Relaxed crystal structures

Al2Si2O7 (P-1), relaxed in r2SCAN:
{"group": "P-1", "cell": {"a": 4.898, "b": 5.352, "c": 4.744, "alpha": 103.85, "beta": 104.4, "gamma": 97.39}, "sites": [["Al", "2i", 0.6236, 0.2737, 0.0389], ["Si", "2i", 0.1995, 0.2092, 0.4068], ["O", "1b", 0, 0, 0.5], ["O", "2i", 0.4251, 0.3945, 0.7321], ["O", "2i", -0.0047, 0.3475, 0.2046], ["O", "2i", 0.4032, 0.0753, 0.2073]]}

Al2Si2O7 (Fdd2), relaxed in r2SCAN:
{"group": "Fdd2", "cell": {"a": 18.35, "b": 8.076, "c": 6.135}, "sites": [["Al", "16b", 0.1571, 0.3995, 0.75], ["Si", "16b", 0.1994, 0.4029, 0.2378], ["O", "16b", 0.2504, 0.5589, 0.2748], ["O", "16b", 0.1404, 0.4523, 0.0448], ["O", "16b", 0.1529, 0.3361, 0.4549], ["O", "8a", 0.25, 0.25, 0.1603]]}
